Relaxed structures: Al0.0625Ga0.9375As/Al0.5Ga0.5As on GaAs(001)

Each layer is strained to the substrate's lattice, and an alloy is one quasirandom cell.

A superlattice of the two layers (Al14As48Ga34), relaxed in r2SCAN:
96
Lattice="7.9917 0 0 0 7.9917 0 0 0 33.9483" pbc="T T T"
Ga 3.997 0 0.706
Al 7.99 0.001 0.703
Ga 3.997 3.996 0.705
Ga 7.991 3.997 0.703
As 5.996 0 2.118
As 1.998 3.997 2.118
As 5.994 3.996 2.119
As 1.996 7.991 2.116
Ga 1.999 1.998 3.532
Ga 5.992 1.998 3.533
Ga 1.999 5.994 3.533
Ga 5.992 5.994 3.533
As 0 1.998 4.945
As 3.996 1.999 4.946
As 0 5.994 4.946
As 3.996 5.993 4.947
Ga 0 0 6.36
Ga 3.996 0 6.36
Ga 0 3.996 6.359
Ga 3.996 3.996 6.359
As 1.998 0 7.773
As 5.994 0 7.773
As 1.999 3.996 7.772
As 5.993 3.996 7.772
Ga 1.998 1.999 9.185
Ga 5.994 1.999 9.185
Ga 1.998 5.992 9.185
Ga 5.994 5.992 9.185
As 0 1.996 10.6
As 3.996 1.997 10.599
As 0 5.995 10.6
As 3.996 5.994 10.599
Al 0 0 12.012
Ga 3.996 0 12.016
Ga 0 3.996 12.01
Ga 3.996 3.996 12.012
As 1.996 0 13.425
As 5.996 0 13.425
As 1.999 3.995 13.424
As 5.993 3.996 13.423
Ga 1.999 1.999 14.84
Ga 5.992 1.999 14.838
Ga 1.999 5.992 14.838
Ga 5.993 5.992 14.838
As 3.997 1.999 16.253
As 7.99 1.996 16.253
As 0 5.996 16.251
As 3.996 5.992 16.252
Ga 0 3.997 17.661
Ga 3.996 3.997 17.666
Al 0.001 7.99 17.666
Ga 3.997 7.991 17.666
As 1.997 0 19.082
As 5.995 0.003 19.081
As 1.997 3.995 19.082
As 5.994 3.993 19.081
Al 1.999 1.998 20.495
Al 5.992 1.998 20.501
Al 1.999 5.993 20.491
Ga 5.992 5.992 20.494
As 0.001 1.997 21.912
As 3.995 1.996 21.913
As 0.002 5.995 21.911
As 3.994 5.996 21.912
Al 3.997 -0.001 23.333
Al 0 3.998 23.324
Ga 3.998 3.998 23.331
Al -0.001 7.99 23.329
As 1.998 0.001 24.743
As 5.995 0 24.744
As 1.996 3.995 24.743
As 5.997 3.996 24.743
Al 1.998 1.999 26.16
Ga 5.992 1.999 26.164
Ga 1.999 5.992 26.16
Ga 5.993 5.992 26.161
As 0.002 1.997 27.575
As 3.994 1.998 27.576
As 0 5.995 27.576
As 3.996 5.994 27.576
Ga 3.998 -0.001 28.992
Al 7.991 0 28.99
Ga 3.998 3.997 28.99
Ga 7.991 3.998 28.989
As 1.995 0.001 30.407
As 5.996 0.001 30.409
As 1.999 3.995 30.407
As 5.993 3.994 30.408
Al 1.999 1.999 31.82
Al 5.992 1.998 31.825
Al 1.998 5.993 31.816
Ga 5.992 5.992 31.822
As 0.001 1.996 33.234
As 3.995 1.999 33.235
As 0.003 5.996 33.235
As 3.993 5.993 33.236
